Relaxed structures from a DFT study of the aqueous equilibrium [Co(H2O)6]²⁺ + C3H5NO2S²⁻ ⇌ [Co(C3H5NO2S)(H2O)3] + 3 H2O; ligand, in any protonation state: L-cysteinate

They can include metastable forms and fragments. Learned potentials proposed many of the starting structures.

A dissolved species (3 C, 1 Co, 11 H, 1 N, 5 O and 1 S atoms, quartet), relaxed in B3LYP-D4 in a continuum of water:
22
pbc="F F F"
Co 0.372 0.578 -0.279
N 0.103 -1.448 0.408
C -1.359 -1.438 0.586
C -1.712 -0.505 1.758
S -0.953 1.167 1.589
C -2.005 -0.926 -0.714
O -1.298 -0.125 -1.413
O -3.17 -1.278 -0.992
H 0.381 -2.156 -0.275
H 0.568 -1.683 1.288
H -1.761 -2.442 0.802
H -2.806 -0.421 1.835
H -1.35 -0.972 2.688
O 0.485 2.57 -1.207
O 2.332 0.974 0.632
O 1.574 0.023 -2.046
H 1.386 -0.871 -2.375
H 0.457 3.313 -0.582
H 2.199 1.073 1.589
H 2.732 1.811 0.347
H 1.291 2.712 -1.729
H 2.534 0.045 -1.909

A dissolved species (3 C, 1 Co, 13 H, 1 N, 6 O and 1 S atoms, quartet), relaxed in B3LYP-D4 in a continuum of water:
25
pbc="F F F"
Co -0.652 0.627 0.145
N 0.308 -1.3 0.278
C 1.51 -1.383 -0.575
C 1.219 -0.718 -1.926
S 0.702 1.037 -1.727
C 2.755 -0.777 0.108
O 3.835 -0.864 -0.523
O 2.636 -0.266 1.264
H -0.373 -1.992 -0.042
H 0.545 -1.555 1.239
H 1.769 -2.441 -0.764
H 0.423 -1.286 -2.434
H 2.115 -0.767 -2.559
O -2.115 0.254 1.771
O -1.631 2.593 0.152
O 0.592 1.298 1.786
O -2.276 -0.394 -0.989
H -2.495 2.569 0.594
H 0.87 2.222 1.702
H -2.059 -0.348 -1.934
H -2.458 -0.654 1.792
H 1.416 0.743 1.644
H -1.81 2.957 -0.73
H -3.131 0.059 -0.908
H -1.695 0.384 2.637

A dissolved species (3 C, 1 Co, 9 H, 1 N, 4 O and 1 S atoms, quartet), relaxed in B3LYP-D4 in a continuum of water:
19
pbc="F F F"
Co 0.825 -0.44 0.356
N -0.148 0.681 -1.226
C -1.414 0.941 -0.523
C -2.162 -0.395 -0.348
S -1.1 -1.713 0.389
C -1.077 1.56 0.846
O 0.055 1.226 1.346
O -1.906 2.303 1.404
H 0.318 1.556 -1.474
H -0.317 0.172 -2.096
H -2.068 1.641 -1.069
H -3.05 -0.237 0.28
H -2.509 -0.726 -1.339
O 2.06 -1.033 1.978
O 2.556 -0.602 -0.83
H 2.632 -1.806 1.84
H 1.594 -1.201 2.813
H 3.254 -1.22 -0.559
H 2.458 -0.708 -1.79

A dissolved species (3 C, 1 Co, 11 H, 1 N, 5 O and 1 S atoms, quartet), relaxed in B3LYP-D4 in a continuum of water:
22
pbc="F F F"
Co -0.279 0.659 0.731
N 0.859 -1.087 0.306
C 0.408 -1.649 -0.983
C -1.122 -1.744 -0.985
S -1.938 -0.127 -0.636
C 0.955 -0.849 -2.189
O 0.627 -1.262 -3.325
O 1.73 0.134 -1.974
H 1.867 -0.915 0.283
H 0.704 -1.782 1.042
H 0.809 -2.671 -1.111
H -1.433 -2.479 -0.226
H -1.463 -2.111 -1.962
O 1.173 1.874 -0.11
O -1.358 2.563 1.262
O -0.134 0.562 2.802
H 1.478 1.291 -0.871
H 0.877 2.716 -0.491
H -2.117 2.769 0.692
H -0.789 3.348 1.205
H -0.07 -0.309 3.225
H -0.785 1.069 3.314

A dissolved species with 12 outer waters (3 C, 1 Co, 35 H, 1 N, 17 O and 1 S atoms, quartet), relaxed in B3LYP-D4 in a continuum of water:
58
pbc="F F F"
Co 0.53 -0.306 0.416
N -0.074 -2.26 1.049
C -1.521 -2.08 1.241
C -1.766 -1.149 2.442
S -0.829 0.43 2.311
C -2.115 -1.45 -0.022
O -1.32 -0.714 -0.71
O -3.315 -1.645 -0.293
H 0.104 -2.968 0.333
H 0.365 -2.597 1.912
H -2.041 -3.033 1.428
H -2.842 -0.944 2.53
H -1.449 -1.674 3.356
O 0.899 1.728 -0.318
O 2.455 -0.294 1.439
O 1.659 -0.927 -1.303
H 1.323 -1.732 -1.771
H 0.118 2.307 -0.135
H 2.322 -0.29 2.416
H 2.959 0.529 1.223
H 1.046 1.729 -1.295
H 1.697 -0.221 -1.986
O 3.324 -2.911 1.182
H 4.282 -2.98 1.305
H 3.135 -1.945 1.174
O 1.734 -3.234 3.496
H 1.701 -2.304 3.8
H 2.35 -3.21 2.732
O 1.503 1.295 -2.932
H 2.206 1.776 -3.393
H 0.7 1.33 -3.512
O -1.42 2.96 0.404
H -1.542 2.26 1.084
H -1.421 3.823 0.883
O -2.243 1.612 -1.87
H -1.927 0.769 -1.464
H -2.045 2.281 -1.18
O -1.396 5.414 1.657
H -0.497 5.775 1.699
H -1.683 5.372 2.583
O 1.607 -0.463 4.039
H 0.76 -0.082 3.678
H 1.86 0.097 4.79
O -1.408 -1.441 -3.42
H -1.468 -1.168 -2.478
H -1.2 -0.603 -3.882
O -0.889 1.245 -4.171
H -1.432 1.531 -3.389
H -1.17 1.793 -4.919
O -4.679 0.162 -1.907
H -4.228 -0.53 -1.37
H -3.981 0.844 -1.987
O 3.442 2.105 0.613
H 2.513 2.19 0.291
H 3.533 2.765 1.317
O 0.643 -3.061 -2.655
H -0.078 -2.536 -3.085
H 1.208 -3.369 -3.38

A dissolved species with 12 outer waters (3 C, 1 Co, 37 H, 1 N, 18 O and 1 S atoms, quartet), relaxed in B3LYP-D4 in a continuum of water:
61
pbc="F F F"
Co -0.663 0.02 -0.365
N 0.247 -1.846 -0.924
C 1.615 -1.728 -1.459
C 1.658 -0.626 -2.521
S 0.989 0.965 -1.892
C 2.651 -1.545 -0.332
O 3.813 -1.206 -0.668
O 2.293 -1.778 0.863
H -0.355 -2.249 -1.644
H 0.238 -2.513 -0.153
H 1.911 -2.673 -1.953
H 1.054 -0.946 -3.383
H 2.688 -0.482 -2.867
O -2.128 -0.834 1.033
O -1.573 1.872 0.169
O 0.635 0.261 1.432
O -2.258 -0.409 -1.817
H -2.535 1.865 0.03
H 1.268 1.01 1.293
H -2.078 0.015 -2.693
H -2.12 -1.826 1.053
H 1.217 -0.539 1.386
H -1.225 2.726 -0.212
H -3.079 0 -1.464
H -1.929 -0.552 1.954
O -1.359 0.841 -4.066
H -0.576 1.062 -3.504
H -1.794 1.693 -4.228
O -2.791 -3.186 -1.625
H -2.641 -2.225 -1.747
H -2.462 -3.366 -0.721
O -1.084 -0.038 3.462
H -0.359 0.229 2.84
H -1.333 0.758 3.954
O -1.916 -3.537 1.062
H -1.003 -3.615 1.455
H -2.506 -4.021 1.658
O 1.59 4.661 0.91
H 1.994 3.759 0.892
H 1.339 4.806 1.835
O 2.492 2.099 0.664
H 2.233 1.801 -0.242
H 3.365 1.664 0.838
O -0.598 4.194 -0.729
H 0.162 4.403 -0.134
H -0.204 4.141 -1.629
O 0.567 -3.566 2.151
H 0.384 -3.136 3.02
H 1.179 -2.954 1.684
O -0.137 -2.376 4.543
H -0.473 -1.493 4.254
H 0.605 -2.183 5.135
O 4.827 0.685 0.997
H 4.531 -0.088 0.45
H 4.927 0.334 1.895
O 0.668 3.885 -3.223
H 0.078 3.888 -3.993
H 0.884 2.939 -3.079
O -4.166 0.6 -0.111
H -3.659 -0.012 0.47
H -5.1 0.371 -0.004
